Relaxed surfaces of CuAu3Si2Zn2Te8 (P-4)

Miller indices refer to the conventional cell with roughly a = 6.2 Å, c = 12.1 Å. A slab's termination, or an adsorbate's site, needn't be the most stable one. Unless it was free, the lattice is the bulk crystal's, which may come from another functional.

A (101) slab (6 Au, 2 Cu, 4 Si, 16 Te and 4 Zn atoms), relaxed in r2SCAN with the first 12 atoms held:
32
Lattice="6.1421 0 0 0 13.5864 0 0 0 24.4482" pbc="T T F"
Te 4.697 0.616 10.508
Te 1.604 7.451 10.618
Zn 3.071 5.336 11.241
Zn 0 12.119 11.236
Te 1.479 3.318 11.84
Te 4.629 10.024 11.82
Au 3.071 1.24 12.609
Cu 0 8.033 12.609
Te 4.538 6.083 13.317
Te 1.445 12.763 13.348
Au 3.071 10.65 13.935
Au 0 4.028 14.022
Te 0.88 2.003 7.536
Te 4.004 8.86 7.584
Au 2.893 3.537 8.072
Cu 6.019 10.073 8.325
Au 2.755 0.637 8.768
Au 5.88 7.478 8.802
Te 4.789 4.809 9.248
Te 1.65 11.506 9.224
Si 6.12 2.683 9.854
Si 3.05 9.47 9.879
Te 1.502 8.557 14.585
Te 4.698 1.819 14.671
Si 3.024 6.593 15.348
Si 6.099 13.345 15.365
Zn 2.575 2.306 16.059
Zn 5.611 9.149 16.078
Te 4.545 11.495 16.127
Te 1.557 4.69 16.154
Te 1.323 0.452 17.301
Te 4.338 7.304 17.308

A (101) slab (6 Au, 2 Cu, 4 Si, 16 Te and 4 Zn atoms), relaxed in r2SCAN with the first 11 atoms held:
32
Lattice="6.1421 0 0 0 13.5864 0 0 0 25.2172" pbc="T T F"
Te 1.604 10.228 10.618
Zn 0 1.309 11.236
Zn 3.071 8.112 11.241
Te 1.479 6.095 11.84
Te 4.629 12.801 11.82
Au 3.071 4.016 12.609
Cu 0 10.81 12.609
Te 1.445 1.953 13.348
Te 4.538 8.86 13.317
Au 3.071 13.427 13.935
Au 0 6.804 14.022
Te 1.007 5.029 7.596
Te 4.072 11.579 7.687
Cu 0.078 12.384 8.634
Au 2.911 3.85 8.822
Au 5.689 9.845 9.003
Te 1.615 0.653 9.223
Te 4.51 7.423 9.167
Si 0.005 5.575 9.781
Si 3.006 12.24 9.864
Te 4.781 3.482 10.558
Te 1.554 11.281 14.592
Te 4.641 4.616 14.729
Si 6.054 2.556 15.294
Si 3.047 9.305 15.342
Te 4.868 0.4 16.028
Zn 2.557 5.151 16.111
Te 1.501 7.487 16.205
Zn 5.826 11.465 16.277
Au 2.945 1.698 17.096
Te 1.082 3.413 17.419
Te 4.217 9.961 17.453

A (102) slab (9 Au, 3 Cu, 6 Si, 24 Te and 6 Zn atoms), relaxed in r2SCAN with the first 16 atoms held:
48
Lattice="6.1421 0 0 0 17.2559 0 0 0 25.2438" pbc="T T F"
Te 4.629 10.649 11.444
Te 4.697 15.028 11.526
Te 4.663 1.97 11.617
Au 0 4.264 11.628
Te 4.538 6.437 11.612
Cu 0 8.511 11.559
Zn 0 12.821 11.555
Si 0 17.139 11.559
Au 3.071 10.571 13.648
Te 1.479 17.168 13.647
Zn 3.071 2.015 13.72
Si 3.071 6.325 13.716
Te 1.513 8.366 13.696
Au 3.071 14.953 13.716
Te 1.604 4.219 13.8
Te 1.445 12.761 13.762
Te 4.808 14.993 6.52
Te 4.346 10.876 7.234
Te 4.991 2.32 7.425
Te 4.851 6.106 7.536
Cu 5.726 12.975 7.842
Au 5.544 8.633 7.879
Zn 5.421 16.981 7.977
Si 5.804 4.217 8.95
Au 3.909 14.745 8.986
Au 3.293 1.246 9.133
Zn 3.057 6.547 9.398
Si 3.074 10.74 9.386
Te 1.646 12.857 9.425
Te 1.583 8.657 9.51
Te 1.417 16.727 9.54
Te 2.009 4.105 9.615
Te 4.46 6.298 15.841
Te 4.733 10.582 15.833
Te 4.808 14.948 15.849
Cu 0.214 4.59 15.924
Si 6.14 12.7 15.867
Te 4.258 1.865 16.048
Zn 0.179 8.373 16.029
Au 0.368 17.212 16.157
Si 2.013 1.534 17.11
Au 2.177 5.895 17.436
Zn 2.735 14.788 17.371
Au 2.645 10.211 17.45
Te 1.39 12.674 17.956
Te 1.017 3.589 18.116
Te 1.24 8.204 18.358
Te 1.625 16.807 18.603

A (110) slab (9 Au, 3 Cu, 6 Si, 24 Te and 6 Zn atoms), relaxed in r2SCAN with the first 16 atoms held:
48
Lattice="8.6862 0 0 0 12.1187 0 0 0 25.2856" pbc="T T F"
Te 0.064 1.419 11.545
Te 4.367 7.566 11.473
Te 4.279 1.419 11.609
Au 6.515 2.934 11.577
Zn 2.172 3.024 11.577
Zn 6.515 9.095 11.577
Au 2.172 9.185 11.577
Te 8.662 7.566 11.68
Cu 0 0 13.748
Si 4.343 0 13.748
Te 2.068 4.553 13.725
Si 0 6.059 13.748
Au 4.343 6.059 13.748
Te 6.482 10.7 13.684
Te 6.618 4.553 13.772
Te 2.204 10.7 13.812
Te 8.668 7.44 6.541
Te 4.416 1.158 6.976
Te 8.656 1.425 7.404
Te 4.266 7.446 7.385
Au 6.725 8.66 7.84
Zn 1.855 8.478 7.902
Au 2.445 2.542 7.994
Zn 6.279 2.518 7.971
Au 0.088 6.646 9.086
Cu 4.329 0.115 9.302
Te 2.144 10.675 9.322
Te 6.52 4.657 9.41
Si 4.366 6.01 9.419
Si 0.004 12.086 9.425
Te 2.182 4.677 9.529
Te 6.496 10.71 9.502
Te 0.185 7.582 15.815
Te 0.196 1.442 15.934
Te 4.474 1.454 15.855
Zn 6.732 2.932 15.902
Zn 2.397 9.12 15.938
Te 4.626 7.716 16.013
Au 2.779 3.628 16.187
Au 6.996 9.598 16.194
Si 4.215 5.454 17.083
Si 8.398 11.403 17.156
Cu 4.144 11.661 17.515
Au 8.619 5.556 17.617
Te 6.29 4.391 18.102
Te 1.916 10.527 18.145
Te 6.347 10.846 18.546
Te 2.287 4.805 18.599

A (001) slab (3 Au, 1 Cu, 2 Si, 8 Te and 2 Zn atoms), relaxed in r2SCAN with the first 6 atoms held:
16
Lattice="6.1421 0 0 0 6.1421 0 0 0 26.2885" pbc="T T F"
Te 1.604 1.513 11.483
Te 4.538 4.629 11.483
Au 0 3.071 12.998
Zn 3.071 0 13.088
Te 4.663 1.445 14.617
Te 1.479 4.697 14.617
Au 3.071 0 8.305
Te 4.793 1.858 8.584
Te 1.349 4.284 8.584
Cu 0 0 9.93
Si 3.071 3.071 10.021
Si 0 0 16.126
Au 3.071 3.071 16.263
Zn 0 3.071 16.738
Te 1.475 1.289 17.755
Te 4.668 4.853 17.755

A (110) slab (18 Au, 6 Cu, 12 Si, 48 Te and 12 Zn atoms), relaxed in r2SCAN with the first 48 atoms held:
96
Lattice="8.6862 0 0 0 24.2375 0 0 0 27.4967" pbc="T T F"
Te 0.064 1.419 11.545
Te 4.367 7.566 11.473
Te 0.064 13.538 11.545
Te 4.367 19.685 11.473
Te 4.279 1.419 11.609
Au 6.515 2.934 11.577
Zn 2.172 3.024 11.577
Zn 6.515 9.095 11.577
Au 2.172 9.185 11.577
Te 4.279 13.538 11.609
Zn 2.172 15.143 11.577
Au 6.515 15.053 11.577
Zn 6.515 21.213 11.577
Au 2.172 21.304 11.577
Te 8.662 7.566 11.68
Te 8.662 19.685 11.68
Cu 0 0 13.748
Si 4.343 0 13.748
Te 2.068 4.553 13.725
Si 0 6.059 13.748
Au 4.343 6.059 13.748
Te 6.482 10.7 13.684
Cu 0 12.119 13.748
Si 4.343 12.119 13.748
Te 2.068 16.672 13.725
Si 0 18.178 13.748
Au 4.343 18.178 13.748
Te 6.482 22.818 13.684
Te 6.618 4.553 13.772
Te 2.204 10.7 13.812
Te 6.618 16.672 13.772
Te 2.204 22.818 13.812
Te 0.024 7.566 15.816
Te 0.024 19.685 15.816
Te 4.407 1.419 15.888
Au 2.172 2.934 15.92
Zn 6.515 3.024 15.92
Zn 2.172 9.095 15.92
Au 6.515 9.185 15.92
Te 4.407 13.538 15.888
Au 2.172 15.053 15.92
Zn 6.515 15.143 15.92
Zn 2.172 21.213 15.92
Au 6.515 21.304 15.92
Te 8.622 1.419 15.952
Te 4.319 7.566 16.024
Te 8.622 13.538 15.952
Te 4.319 19.685 16.024
Te 0.063 7.334 6.546
Te 4.373 1.137 7.213
Te 8.584 1.294 7.428
Te 4.346 7.455 7.362
Zn 1.94 8.447 7.871
Au 6.894 8.619 7.881
Au 2.242 2.488 7.962
Zn 6.309 2.458 8.136
Au 0.169 6.614 9.12
Te 6.523 16.502 9.144
Si 8.607 12.318 9.223
Te 1.992 10.671 9.27
Te 2.469 16.525 9.306
Te 2.143 22.671 9.25
Te 6.552 4.682 9.432
Si 4.396 6.036 9.406
Te 6.595 22.668 9.397
Cu 4.344 24.127 9.446
Te 2.231 4.663 9.48
Te 6.509 10.695 9.466
Si 0.048 24.085 9.499
Cu 4.206 11.629 9.955
Au 0.105 17.603 9.965
Si 4.569 17.656 10.062
Si 4.117 5.537 17.435
Au 8.581 5.484 17.531
Cu 4.481 23.748 17.542
Si 8.638 11.966 17.998
Te 6.455 16.782 18.016
Te 2.177 22.813 18.03
Te 2.091 10.549 18.1
Cu 4.342 12.008 18.051
Te 2.134 16.801 18.065
Si 4.29 18.155 18.09
Te 6.217 4.406 18.191
Te 6.543 10.552 18.247
Te 6.694 22.789 18.227
Si 0.08 0.199 18.274
Te 2.163 4.383 18.353
Au 8.518 18.733 18.377
Zn 2.377 14.576 19.36
Au 6.445 14.606 19.535
Zn 6.746 20.566 19.626
Au 1.793 20.738 19.616
Te 0.102 13.413 20.069
Te 4.34 19.573 20.135
Te 4.313 13.255 20.283
Te 8.623 19.452 20.951
